Relaxed crystal structures

Cd2Si2As3P (C2), relaxed in B3LYP:
{"group": "C2", "cell": {"a": 12.456, "b": 5.955, "c": 5.915, "beta": 117.75}, "sites": [["Cd", "4c", 0.1218, 0, 0.8634], ["Si", "4c", 0.1226, 0.513, 0.3781], ["As", "2a", 0, 0.3007, 0], ["As", "4c", 0.2496, 0.7605, 0.2896], ["P", "2b", 0, 0.7106, 0.5]]}

BeCd7Si8As12P4 (P1), relaxed in B3LYP:
{"group": "P1", "cell": {"a": 8.278, "b": 8.276, "c": 11.034, "alpha": 89.7, "beta": 90.42, "gamma": 89.65}, "sites": [["Be", "1a", 0.629, 0.3676, 0.1227], ["Cd", "1a", 0.1296, 0.8708, 0.1214], ["Cd", "1a", 0.8644, 0.1298, 0.8815], ["Cd", "1a", 0.3775, 0.6307, 0.8819], ["Cd", "1a", 0.1293, 0.3713, 0.6223], ["Cd", "1a", 0.6291, 0.8704, 0.6207], ["Cd", "1a", 0.8715, 0.6218, 0.3748], ["Cd", "1a", 0.3703, 0.1356, 0.3752], ["Si", "1a", 0.1284, 0.3836, 0.1193], ["Si", "1a", 0.6291, 0.8853, 0.1261], ["Si", "1a", 0.8808, 0.6248, 0.8806], ["Si", "1a", 0.3879, 0.1349, 0.881], ["Si", "1a", 0.6288, 0.3841, 0.6226], ["Si", "1a", 0.1288, 0.8849, 0.6227], ["Si", "1a", 0.8796, 0.1313, 0.3741], ["Si", "1a", 0.3891, 0.6248, 0.3733], ["As", "1a", 0.1484, 0.1492, -0.002], ["As", "1a", 0.6499, 0.6308, 0.0135], ["As", "1a", 0.1519, 0.6474, 0.497], ["As", "1a", 0.648, 0.1495, 0.4998], ["As", "1a", 0.3793, 0.3984, 0.2358], ["As", "1a", 0.8615, 0.8977, 0.2513], ["As", "1a", 0.8973, 0.8593, 0.7529], ["As", "1a", 0.4001, 0.3634, 0.7506], ["As", "1a", 0.8605, 0.3984, 0.7498], ["As", "1a", 0.3636, 0.9024, 0.7524], ["As", "1a", 0.8796, 0.3592, 0.2364], ["As", "1a", 0.3997, 0.8619, 0.252], ["P", "1a", 0.107, 0.6057, -0.0017], ["P", "1a", 0.6061, 0.1267, 0.0141], ["P", "1a", 0.1041, 0.1085, 0.4974], ["P", "1a", 0.6077, 0.6051, 0.4994]]}

BeSiAs2 (I-42d), relaxed in B3LYP:
{"group": "I-42d", "cell": {"a": 5.386, "c": 10.76}, "sites": [["Be", "4a", 0, 0, 0], ["Si", "4b", 0, 0, 0.5], ["As", "8d", 0.2327, 0.25, 0.125]]}

BeCd7Si8As12P4 (P1), relaxed in B3LYP:
{"group": "P1", "cell": {"a": 10.773, "b": 10.705, "c": 6.907, "alpha": 100.27, "beta": 87.05, "gamma": 75.2}, "sites": [["Be", "1a", 0.9381, 0.3393, 0.5247], ["Cd", "1a", 0.4446, 0.0863, 0.7749], ["Cd", "1a", 0.9378, 0.8419, 0.0269], ["Cd", "1a", 0.4338, 0.5929, 0.2684], ["Cd", "1a", 0.055, 0.1637, 0.9765], ["Cd", "1a", 0.5607, 0.9071, 0.2252], ["Cd", "1a", 0.0622, 0.6544, 0.4799], ["Cd", "1a", 0.5656, 0.4112, 0.7292], ["Si", "1a", 0.1892, 0.9787, 0.4109], ["Si", "1a", 0.7038, 0.7086, 0.6521], ["Si", "1a", 0.1902, 0.4648, 0.9004], ["Si", "1a", 0.697, 0.2229, 0.1758], ["Si", "1a", 0.3122, 0.2749, 0.3467], ["Si", "1a", 0.818, 0.0303, 0.6029], ["Si", "1a", 0.3168, 0.7747, 0.8439], ["Si", "1a", 0.8246, 0.5167, 0.0973], ["As", "1a", 0.1293, 0.4143, 0.5684], ["As", "1a", 0.6522, 0.1787, 0.8381], ["As", "1a", 0.1488, 0.9281, 0.0725], ["As", "1a", 0.652, 0.6702, 0.3173], ["As", "1a", 0.777, 0.4966, 0.7525], ["As", "1a", 0.2557, 0.2639, 0.0163], ["As", "1a", 0.7526, 0.0184, 0.2795], ["As", "1a", 0.2496, 0.7739, 0.5208], ["As", "1a", 0.9965, 0.1275, 0.6028], ["As", "1a", 0.5112, 0.8429, 0.8527], ["As", "1a", 0.0064, 0.6023, 0.109], ["As", "1a", 0.4996, 0.3568, 0.3648], ["P", "1a", 0.8633, 0.3237, 0.2185], ["P", "1a", 0.3567, 0.072, 0.4274], ["P", "1a", 0.8583, 0.8231, 0.6783], ["P", "1a", 0.352, 0.5697, 0.9171]]}

Cd7GaSi7BAs12P4 (P1), relaxed in B3LYP:
{"group": "P1", "cell": {"a": 10.729, "b": 10.681, "c": 6.947, "alpha": 101.24, "beta": 88.26, "gamma": 74.67}, "sites": [["B", "1a", 0.9339, 0.3357, 0.523], ["Cd", "1a", 0.4507, 0.0817, 0.7781], ["Cd", "1a", 0.9376, 0.8425, 0.0264], ["Cd", "1a", 0.4289, 0.5953, 0.2671], ["Cd", "1a", 0.055, 0.1652, 0.9836], ["Cd", "1a", 0.5572, 0.9045, 0.2295], ["Cd", "1a", 0.0586, 0.6571, 0.4763], ["Cd", "1a", 0.5678, 0.4097, 0.7249], ["Si", "1a", 0.1875, 0.9833, 0.4101], ["Si", "1a", 0.7055, 0.7029, 0.6389], ["Si", "1a", 0.1883, 0.4647, 0.8991], ["Si", "1a", 0.6983, 0.2211, 0.192], ["Si", "1a", 0.3073, 0.2732, 0.3431], ["Si", "1a", 0.8148, 0.0339, 0.6067], ["Si", "1a", 0.3181, 0.7747, 0.8424], ["Ga", "1a", 0.8305, 0.5117, 0.0978], ["As", "1a", 0.1159, 0.4132, 0.561], ["As", "1a", 0.6544, 0.1829, 0.85], ["As", "1a", 0.1491, 0.929, 0.071], ["As", "1a", 0.6462, 0.67, 0.3133], ["As", "1a", 0.7854, 0.484, 0.7324], ["As", "1a", 0.257, 0.2615, 0.0098], ["As", "1a", 0.7497, 0.0149, 0.2841], ["As", "1a", 0.2441, 0.7789, 0.5236], ["As", "1a", 0.9927, 0.1399, 0.6089], ["As", "1a", 0.5163, 0.8367, 0.8532], ["As", "1a", 0.0124, 0.6057, 0.1063], ["As", "1a", 0.4942, 0.3587, 0.3663], ["P", "1a", 0.8718, 0.3151, 0.2433], ["P", "1a", 0.3562, 0.0734, 0.4308], ["P", "1a", 0.8571, 0.8245, 0.6788], ["P", "1a", 0.353, 0.5673, 0.9082]]}

BeCd7SnSi7As12P4 (P1), relaxed in B3LYP:
{"group": "P1", "cell": {"a": 10.838, "b": 10.777, "c": 6.987, "alpha": 100.71, "beta": 87.55, "gamma": 75}, "sites": [["Be", "1a", 0.9386, 0.3333, 0.5199], ["Cd", "1a", 0.4443, 0.0881, 0.7783], ["Cd", "1a", 0.9399, 0.8461, 0.0225], ["Cd", "1a", 0.4273, 0.5909, 0.2728], ["Cd", "1a", 0.0585, 0.1588, 0.974], ["Cd", "1a", 0.5544, 0.9131, 0.2314], ["Cd", "1a", 0.0628, 0.6546, 0.4859], ["Cd", "1a", 0.5664, 0.4086, 0.7224], ["Si", "1a", 0.1895, 0.9781, 0.4141], ["Si", "1a", 0.6987, 0.7139, 0.6521], ["Si", "1a", 0.1958, 0.4655, 0.8992], ["Si", "1a", 0.6972, 0.2155, 0.1758], ["Si", "1a", 0.3108, 0.2752, 0.3467], ["Si", "1a", 0.8175, 0.0291, 0.6022], ["Si", "1a", 0.3193, 0.7746, 0.8469], ["Sn", "1a", 0.8238, 0.5185, 0.0936], ["As", "1a", 0.1298, 0.4146, 0.5697], ["As", "1a", 0.6531, 0.1785, 0.8375], ["As", "1a", 0.1526, 0.9272, 0.0754], ["As", "1a", 0.6341, 0.6825, 0.3321], ["As", "1a", 0.774, 0.4967, 0.7232], ["As", "1a", 0.2545, 0.265, 0.0171], ["As", "1a", 0.752, 0.013, 0.2793], ["As", "1a", 0.2484, 0.775, 0.5277], ["As", "1a", 0.9964, 0.1251, 0.605], ["As", "1a", 0.5105, 0.8463, 0.8597], ["As", "1a", 0.0222, 0.6114, 0.1094], ["As", "1a", 0.4997, 0.3531, 0.3612], ["P", "1a", 0.8672, 0.3056, 0.2224], ["P", "1a", 0.3534, 0.0753, 0.4334], ["P", "1a", 0.8571, 0.823, 0.6769], ["P", "1a", 0.3581, 0.5684, 0.9156]]}

BeCd7SnSi7As12P4 (P1), relaxed in HSEsol:
{"group": "P1", "cell": {"a": 10.587, "b": 10.535, "c": 6.825, "alpha": 100.72, "beta": 87.54, "gamma": 75.01}, "sites": [["Be", "1a", 0.9412, 0.3342, 0.5211], ["Cd", "1a", 0.4456, 0.0876, 0.7788], ["Cd", "1a", 0.94, 0.8472, 0.0214], ["Cd", "1a", 0.4252, 0.5913, 0.2719], ["Cd", "1a", 0.0578, 0.1586, 0.9734], ["Cd", "1a", 0.5537, 0.9131, 0.2325], ["Cd", "1a", 0.0627, 0.6539, 0.488], ["Cd", "1a", 0.5674, 0.409, 0.7221], ["Si", "1a", 0.189, 0.978, 0.4152], ["Si", "1a", 0.6987, 0.7133, 0.6521], ["Si", "1a", 0.1956, 0.4647, 0.8992], ["Si", "1a", 0.6968, 0.2163, 0.1753], ["Si", "1a", 0.311, 0.2754, 0.347], ["Si", "1a", 0.8176, 0.0293, 0.6015], ["Si", "1a", 0.3196, 0.7748, 0.8473], ["Sn", "1a", 0.8238, 0.519, 0.0937], ["As", "1a", 0.1292, 0.4143, 0.57], ["As", "1a", 0.6525, 0.1796, 0.8366], ["As", "1a", 0.1524, 0.9279, 0.0755], ["As", "1a", 0.6321, 0.6821, 0.3311], ["As", "1a", 0.7753, 0.4963, 0.7227], ["As", "1a", 0.2546, 0.2636, 0.0164], ["As", "1a", 0.7518, 0.0122, 0.2775], ["As", "1a", 0.2478, 0.7745, 0.5278], ["As", "1a", 0.9962, 0.1258, 0.6052], ["As", "1a", 0.5111, 0.8467, 0.861], ["As", "1a", 0.0224, 0.6133, 0.1114], ["As", "1a", 0.4996, 0.3544, 0.3615], ["P", "1a", 0.8683, 0.3058, 0.2225], ["P", "1a", 0.3546, 0.075, 0.4362], ["P", "1a", 0.8578, 0.8227, 0.6769], ["P", "1a", 0.3594, 0.5672, 0.9147]]}

NiCd7Si8As12P4 (P1), relaxed in B3LYP:
{"group": "P1", "cell": {"a": 10.838, "b": 10.711, "c": 6.925, "alpha": 99.92, "beta": 86.18, "gamma": 75.34}, "sites": [["Ni", "1a", 0.9461, 0.3434, 0.5061], ["Cd", "1a", 0.4417, 0.0876, 0.7747], ["Cd", "1a", 0.9394, 0.8411, 0.0248], ["Cd", "1a", 0.4366, 0.5933, 0.2731], ["Cd", "1a", 0.0547, 0.1637, 0.9767], ["Cd", "1a", 0.5606, 0.9079, 0.2233], ["Cd", "1a", 0.0603, 0.6537, 0.4799], ["Cd", "1a", 0.5666, 0.4112, 0.7261], ["Si", "1a", 0.1909, 0.9756, 0.411], ["Si", "1a", 0.7024, 0.7121, 0.6515], ["Si", "1a", 0.1959, 0.4668, 0.9089], ["Si", "1a", 0.6943, 0.2203, 0.1651], ["Si", "1a", 0.3154, 0.2741, 0.3488], ["Si", "1a", 0.818, 0.0297, 0.598], ["Si", "1a", 0.3178, 0.7748, 0.8451], ["Si", "1a", 0.8226, 0.5191, 0.0925], ["As", "1a", 0.1399, 0.4163, 0.58], ["As", "1a", 0.6498, 0.1772, 0.8298], ["As", "1a", 0.1499, 0.9279, 0.0736], ["As", "1a", 0.6527, 0.6724, 0.3177], ["As", "1a", 0.774, 0.502, 0.7517], ["As", "1a", 0.2547, 0.2649, 0.022], ["As", "1a", 0.7533, 0.0179, 0.2743], ["As", "1a", 0.2497, 0.7712, 0.5228], ["As", "1a", -0.0013, 0.1235, 0.603], ["As", "1a", 0.5098, 0.8454, 0.8524], ["As", "1a", 0.0068, 0.6019, 0.1093], ["As", "1a", 0.5016, 0.355, 0.3623], ["P", "1a", 0.8549, 0.3241, 0.2037], ["P", "1a", 0.3564, 0.0714, 0.4287], ["P", "1a", 0.8574, 0.8246, 0.6783], ["P", "1a", 0.3564, 0.5718, 0.9241]]}

TiBeCd7Si7As12P4 (P1), relaxed in B3LYP:
{"group": "P1", "cell": {"a": 10.767, "b": 10.718, "c": 6.989, "alpha": 100.89, "beta": 87.75, "gamma": 75.1}, "sites": [["Be", "1a", 0.9381, 0.334, 0.5195], ["Cd", "1a", 0.4449, 0.0876, 0.7755], ["Cd", "1a", 0.9388, 0.8409, 0.0293], ["Cd", "1a", 0.4335, 0.5933, 0.2701], ["Cd", "1a", 0.0554, 0.1649, 0.9782], ["Cd", "1a", 0.5527, 0.909, 0.2267], ["Cd", "1a", 0.0593, 0.6545, 0.4791], ["Cd", "1a", 0.572, 0.41, 0.7278], ["Si", "1a", 0.1883, 0.9784, 0.4126], ["Si", "1a", 0.6995, 0.7128, 0.6506], ["Si", "1a", 0.1955, 0.4647, 0.8984], ["Si", "1a", 0.6985, 0.2152, 0.1783], ["Si", "1a", 0.3127, 0.2763, 0.3475], ["Si", "1a", 0.8177, 0.029, 0.6047], ["Si", "1a", 0.3168, 0.7749, 0.8443], ["Ti", "1a", 0.8201, 0.514, 0.0895], ["As", "1a", 0.1302, 0.4144, 0.5682], ["As", "1a", 0.6533, 0.1782, 0.84], ["As", "1a", 0.1489, 0.9287, 0.0738], ["As", "1a", 0.6514, 0.676, 0.3216], ["As", "1a", 0.7814, 0.5017, 0.7366], ["As", "1a", 0.257, 0.2645, 0.0173], ["As", "1a", 0.7506, 0.0118, 0.2824], ["As", "1a", 0.2487, 0.773, 0.5217], ["As", "1a", 0.9965, 0.1262, 0.6064], ["As", "1a", 0.5095, 0.8457, 0.8556], ["As", "1a", 0.0112, 0.5977, 0.1033], ["As", "1a", 0.5025, 0.3557, 0.3653], ["P", "1a", 0.862, 0.3158, 0.2249], ["P", "1a", 0.3544, 0.0745, 0.4314], ["P", "1a", 0.8577, 0.8229, 0.6808], ["P", "1a", 0.3578, 0.5691, 0.9154]]}

BeCd7PbSi7As12P4 (P1), relaxed in B3LYP:
{"group": "P1", "cell": {"a": 10.872, "b": 10.813, "c": 6.981, "alpha": 100.5, "beta": 87.43, "gamma": 75.06}, "sites": [["Be", "1a", 0.9455, 0.3313, 0.5213], ["Cd", "1a", 0.4382, 0.0921, 0.7749], ["Cd", "1a", 0.9348, 0.8446, 0.033], ["Cd", "1a", 0.4342, 0.5876, 0.2589], ["Cd", "1a", 0.0573, 0.1615, 0.9782], ["Cd", "1a", 0.5588, 0.9144, 0.2279], ["Cd", "1a", 0.0693, 0.6546, 0.4669], ["Cd", "1a", 0.5609, 0.4033, 0.7314], ["Si", "1a", 0.192, 0.977, 0.411], ["Pb", "1a", 0.7034, 0.7029, 0.6463], ["Si", "1a", 0.1874, 0.4663, 0.8976], ["Si", "1a", 0.6976, 0.221, 0.177], ["Si", "1a", 0.3113, 0.2768, 0.3455], ["Si", "1a", 0.8244, 0.0349, 0.6054], ["Si", "1a", 0.3089, 0.7765, 0.8471], ["Si", "1a", 0.8287, 0.505, 0.0877], ["As", "1a", 0.1293, 0.4169, 0.5644], ["As", "1a", 0.653, 0.1726, 0.8409], ["As", "1a", 0.1444, 0.928, 0.0779], ["As", "1a", 0.6494, 0.6646, 0.2691], ["As", "1a", 0.7841, 0.4651, 0.7521], ["As", "1a", 0.2531, 0.2678, 0.0171], ["As", "1a", 0.7528, 0.0198, 0.2862], ["As", "1a", 0.2563, 0.7724, 0.5168], ["As", "1a", 0.0032, 0.1275, 0.603], ["As", "1a", 0.4899, 0.8579, 0.8705], ["As", "1a", 0.003, 0.6013, 0.1024], ["As", "1a", 0.4998, 0.3558, 0.3641], ["P", "1a", 0.8653, 0.3191, 0.2203], ["P", "1a", 0.3548, 0.0755, 0.428], ["P", "1a", 0.8799, 0.833, 0.6764], ["P", "1a", 0.3485, 0.5697, 0.9133]]}
